Relaxed structures: P-3m1 CaZn2As2(10-11) on Pm-3m BaSnO3(110)

3 cells of CaZn2As2(10-11) on 4 of BaSnO3(110), with [2-1-1-3] along [001]; the film is strained by +4.0% and −4.8% in the plane and +0.5% along its normal. The learned potential PET-MAD placed the film on the substrate, for up to three pairs of terminations. DFT then relaxed up to 6 Å on each side of the interface, with the rest of the substrate held and the rest of the film rigid, and the same atoms of each slab alone.

The interface (42 As, 28 Ba, 21 Ca, 84 O, 28 Sn and 42 Zn atoms), relaxed in r2SCAN+rVV10:
245
Lattice="-8.2465 0 0 -4.1233 -11.6624 0 0 0 56" pbc="T T F"
O -10.307 -7.192 6.941
O -6.184 -7.192 6.941
O -6.184 -1.361 6.941
O -2.061 -1.361 6.941
Ba -8.245 -5.979 7.949
Ba -4.122 -5.979 7.949
Ba -8.245 -0.147 7.949
Ba -4.122 -0.147 7.949
O -8.245 -9.041 8.093
O -4.122 -9.041 8.093
O -8.245 -3.21 8.093
O -4.122 -3.21 8.093
Sn -10.307 -8.688 8.19
Sn -6.183 -8.688 8.19
Sn -6.183 -2.857 8.19
Sn -2.06 -2.857 8.19
O -10.308 -10.358 9.389
O -6.185 -10.358 9.389
O -6.185 -4.527 9.389
O -2.061 -4.527 9.389
O -10.312 -7.433 9.761
O -6.188 -7.433 9.761
O -6.188 -1.601 9.761
O -2.065 -1.601 9.761
O -8.247 -11.645 11.02
O -4.124 -11.645 11.02
Sn -10.309 -5.837 11.024
O -8.247 -5.814 11.02
Sn -6.185 -5.837 11.024
O -4.124 -5.814 11.02
Sn -6.185 -0.006 11.024
Sn -2.062 -0.006 11.024
Ba -8.249 -8.774 11.071
Ba -4.126 -8.774 11.071
Ba -8.249 -2.942 11.071
Ba -4.126 -2.942 11.071
O -10.308 -10.205 12.493
O -6.185 -10.205 12.493
O -10.308 -7.289 12.493
O -6.185 -7.289 12.493
O -6.185 -4.373 12.493
O -2.062 -4.373 12.493
O -6.185 -1.458 12.493
O -2.062 -1.458 12.493
Sn -10.308 -8.747 13.951
O -8.246 -8.747 13.951
Sn -6.185 -8.747 13.951
O -4.123 -8.747 13.951
Ba -8.247 -5.831 13.951
Ba -4.123 -5.831 13.951
O -8.247 -2.916 13.951
Sn -6.185 -2.916 13.951
O -4.123 -2.916 13.951
Sn -2.062 -2.916 13.951
Ba -4.123 0 13.951
Ba 0 0 13.951
O -10.308 -10.205 15.409
O -6.185 -10.205 15.409
O -10.308 -7.289 15.409
O -6.185 -7.289 15.409
O -6.185 -4.373 15.409
O -2.062 -4.373 15.409
O -6.185 -1.458 15.409
O -2.062 -1.458 15.409
Ba -8.246 -8.747 16.867
Ba -4.123 -8.747 16.867
O -8.247 -5.831 16.867
Sn -6.185 -5.831 16.867
O -4.123 -5.831 16.867
Sn -2.062 -5.831 16.867
Ba -8.247 -2.916 16.867
Ba -4.123 -2.916 16.867
Sn -6.185 0 16.867
O -4.123 0 16.867
Sn -2.062 0 16.867
O 0 0 16.867
O -10.308 -10.205 18.324
O -6.185 -10.205 18.324
O -10.308 -7.289 18.324
O -6.185 -7.289 18.324
O -6.185 -4.373 18.324
O -2.062 -4.373 18.324
O -6.185 -1.458 18.324
O -2.062 -1.458 18.324
Sn -10.308 -8.747 19.782
O -8.246 -8.747 19.782
Sn -6.185 -8.747 19.782
O -4.123 -8.747 19.782
Ba -8.247 -5.831 19.782
Ba -4.123 -5.831 19.782
O -8.247 -2.916 19.782
Sn -6.185 -2.916 19.782
O -4.123 -2.916 19.782
Sn -2.062 -2.916 19.782
Ba -4.123 0 19.782
Ba 0 0 19.782
O -10.308 -10.205 21.24
O -6.185 -10.205 21.24
O -10.308 -7.289 21.24
O -6.185 -7.289 21.24
O -6.185 -4.373 21.24
O -2.062 -4.373 21.24
O -6.185 -1.458 21.24
O -2.062 -1.458 21.24
Ba -8.248 -8.752 22.627
Ba -4.11 -8.77 22.64
O -8.245 -5.836 22.738
Sn -6.183 -5.806 22.718
O -4.122 -5.789 22.741
Sn -2.058 -5.816 22.714
Ba -8.246 -2.944 22.732
Ba -4.136 -2.947 22.719
Sn -6.197 -0.03 22.693
O -4.121 0 22.703
Sn -2.058 -0.031 22.68
O -0.006 -0.019 22.703
O -10.358 -7.361 24.034
O -6.178 -1.599 24.031
O -6.124 -7.306 24.11
O -2.069 -1.55 24.096
O -10.317 -10.31 24.224
O -6.155 -10.293 24.211
O -6.223 -4.46 24.338
O -2.042 -4.487 24.368
O -8.225 -8.917 25.435
Ba -8.265 -11.658 25.519
Sn -10.28 -8.723 25.498
Sn -6.157 -8.738 25.492
O -4.07 -8.972 25.561
Ba -4.091 -5.955 25.672
Ba -8.188 -5.899 25.716
O -4.158 -3.17 25.744
Sn -6.201 -2.768 25.715
Sn -2.11 -2.826 25.713
Ba -0.121 -0.05 25.7
O -8.28 -3.069 25.847
O -6.221 -0.946 26.665
O -10.165 -7.266 26.826
O -2.275 -1.228 26.913
O -6.088 -7.592 27.055
Zn -6.401 -0.278 28.521
Zn -9.514 -7.829 28.582
As -8.784 -10.177 28.943
Zn -7.93 -3.97 28.942
Ca -6.007 -8.669 29.03
Ca -3.069 -1.05 28.974
As -7.595 -6.295 29.261
As -5.995 -2.542 29.266
As -4.549 -11.282 29.409
As -2.005 -3.627 29.534
Ca -4.78 -5.035 29.611
As -3.394 -7.458 29.783
Zn -11.07 -9.777 30.368
Zn -8.389 -1.884 30.355
Zn -9.839 -5.886 30.496
Zn -8.435 -10.327 31.442
Zn -7.119 -6.435 31.672
Zn -5.651 -2.565 31.701
As -6.631 -8.748 32.316
As -3.834 -0.944 32.311
As -5.226 -4.879 32.43
Ca -5.185 -11.232 32.481
Ca -3.853 -7.428 32.635
Ca -2.443 -3.462 32.561
As -10.66 -9.939 32.838
As -7.954 -2.129 32.83
As -9.353 -6.01 32.929
Zn -8.85 -8.358 33.56
Zn -7.475 -4.471 33.56
Zn -6.101 -0.583 33.56
Zn -6.205 -8.853 34.82
Zn -4.83 -4.965 34.82
Zn -3.456 -1.078 34.82
As -5.71 -11.147 35.541
As -4.336 -7.259 35.541
As -2.961 -3.372 35.541
Ca -11.202 -9.78 35.79
Ca -9.828 -5.893 35.79
Ca -8.454 -2.005 35.79
As -8.444 -8.413 36.04
As -7.069 -4.525 36.04
As -5.695 -0.638 36.04
Zn -7.957 -10.708 36.76
Zn -6.582 -6.821 36.76
Zn -5.208 -2.933 36.76
Zn -5.311 -11.203 38.02
Zn -3.937 -7.315 38.02
Zn -2.562 -3.428 38.02
As -3.442 -9.61 38.741
As -2.068 -5.722 38.741
As -0.694 -1.835 38.741
Ca -8.935 -8.243 38.99
Ca -7.56 -4.355 38.99
Ca -6.186 -0.468 38.99
As -7.55 -10.763 39.24
As -6.176 -6.875 39.24
As -4.802 -2.988 39.24
Zn -5.689 -9.171 39.96
Zn -4.315 -5.284 39.96
Zn -2.94 -1.396 39.96
Zn -11.29 -9.665 41.22
Zn -9.916 -5.778 41.22
Zn -8.541 -1.89 41.22
As -9.421 -8.072 41.941
As -8.047 -4.185 41.941
As -6.672 -0.297 41.941
Ca -8.042 -10.593 42.19
Ca -6.667 -6.705 42.19
Ca -5.293 -2.818 42.19
As -5.283 -9.225 42.44
As -3.908 -5.338 42.44
As -2.534 -1.45 42.44
Zn -4.796 -11.521 43.16
Zn -3.421 -7.634 43.16
Zn -2.047 -3.746 43.16
Zn -9.023 -8.128 44.42
Zn -7.648 -4.24 44.42
Zn -6.274 -0.353 44.42
As -8.55 -10.453 45.093
As -7.175 -6.566 45.093
As -5.801 -2.679 45.093
Ca -5.795 -9.109 45.386
Ca -4.421 -5.221 45.386
Ca -3.047 -1.334 45.386
As -4.394 -11.636 45.638
As -3.019 -7.748 45.638
As -1.645 -3.861 45.638
Zn -10.775 -10.05 46.402
Zn -9.4 -6.163 46.402
Zn -8.026 -2.275 46.402
Zn -8.033 -10.638 47.492
Zn -6.659 -6.75 47.492
Zn -5.284 -2.863 47.492
As -6.272 -8.998 48.405
As -4.898 -5.111 48.405
As -3.523 -1.224 48.405
Ca -4.918 -11.492 48.548
Ca -3.543 -7.604 48.548
Ca -2.169 -3.717 48.548
As -10.434 -10.102 48.904
As -9.059 -6.215 48.904
As -7.685 -2.328 48.904
Zn -8.549 -8.539 49.028
Zn -7.174 -4.652 49.028
Zn -5.8 -0.764 49.028

The strained slab of P-3m1 CaZn2As2(10-11) alone (42 As, 21 Ca and 42 Zn atoms), relaxed in r2SCAN+rVV10:
105
Lattice="-8.2465 0 0 -4.1233 -11.6624 0 0 0 33.6" pbc="T T F"
Zn -9.332 -7.957 6.774
Zn -7.957 -4.069 6.774
Zn -6.583 -0.181 6.774
As -8.819 -10.281 6.876
As -7.445 -6.393 6.877
As -6.07 -2.505 6.876
Ca -6.117 -8.889 7.263
Ca -4.742 -5.001 7.263
Ca -3.368 -1.114 7.263
As -4.746 -11.376 7.36
As -3.372 -7.489 7.361
As -1.997 -3.601 7.36
Zn -11.259 -9.741 8.275
Zn -9.881 -5.854 8.274
Zn -8.509 -1.966 8.275
Zn -8.479 -10.323 9.38
Zn -7.104 -6.436 9.381
Zn -5.73 -2.549 9.381
As -6.615 -8.74 10.157
As -5.241 -4.853 10.157
As -3.867 -0.965 10.157
Ca -5.221 -11.265 10.405
Ca -3.845 -7.378 10.405
Ca -2.471 -3.491 10.405
As -10.705 -9.921 10.675
As -9.33 -6.033 10.675
As -7.956 -2.146 10.675
Zn -8.863 -8.359 11.37
Zn -7.489 -4.472 11.37
Zn -6.114 -0.584 11.37
Zn -6.218 -8.854 12.63
Zn -4.843 -4.966 12.63
Zn -3.469 -1.079 12.63
As -5.723 -11.148 13.351
As -4.349 -7.26 13.351
As -2.974 -3.373 13.351
Ca -11.216 -9.781 13.6
Ca -9.841 -5.894 13.6
Ca -8.467 -2.006 13.6
As -8.457 -8.414 13.85
As -7.082 -4.526 13.85
As -5.708 -0.639 13.85
Zn -7.97 -10.709 14.57
Zn -6.595 -6.822 14.57
Zn -5.221 -2.934 14.57
Zn -5.324 -11.204 15.83
Zn -3.95 -7.316 15.83
Zn -2.576 -3.429 15.83
As -3.456 -9.611 16.551
As -2.081 -5.723 16.551
As -0.707 -1.836 16.551
Ca -8.948 -8.244 16.8
Ca -7.574 -4.356 16.8
Ca -6.199 -0.469 16.8
As -7.564 -10.764 17.05
As -6.189 -6.876 17.05
As -4.815 -2.989 17.05
Zn -5.702 -9.172 17.77
Zn -4.328 -5.285 17.77
Zn -2.953 -1.397 17.77
Zn -11.303 -9.666 19.03
Zn -9.929 -5.779 19.03
Zn -8.555 -1.891 19.03
As -9.434 -8.073 19.751
As -8.06 -4.186 19.751
As -6.686 -0.298 19.751
Ca -8.055 -10.594 20
Ca -6.68 -6.706 20
Ca -5.306 -2.819 20
As -5.296 -9.226 20.25
As -3.922 -5.339 20.25
As -2.547 -1.451 20.25
Zn -4.809 -11.522 20.97
Zn -3.435 -7.635 20.97
Zn -2.06 -3.747 20.97
Zn -9.036 -8.129 22.23
Zn -7.661 -4.242 22.23
Zn -6.287 -0.354 22.23
As -8.563 -10.454 22.902
As -7.189 -6.567 22.902
As -5.814 -2.68 22.902
Ca -5.809 -9.11 23.196
Ca -4.434 -5.222 23.196
Ca -3.06 -1.335 23.196
As -4.407 -11.637 23.448
As -3.032 -7.75 23.448
As -1.658 -3.862 23.448
Zn -10.788 -10.051 24.212
Zn -9.414 -6.164 24.212
Zn -8.039 -2.276 24.212
Zn -8.046 -10.639 25.302
Zn -6.672 -6.751 25.302
Zn -5.298 -2.864 25.302
As -6.285 -8.999 26.215
As -4.911 -5.112 26.215
As -3.536 -1.225 26.215
Ca -4.931 -11.493 26.358
Ca -3.557 -7.605 26.358
Ca -2.182 -3.718 26.358
As -10.447 -10.103 26.714
As -9.073 -6.216 26.714
As -7.698 -2.329 26.714
Zn -8.562 -8.54 26.838
Zn -7.187 -4.653 26.838
Zn -5.813 -0.765 26.838
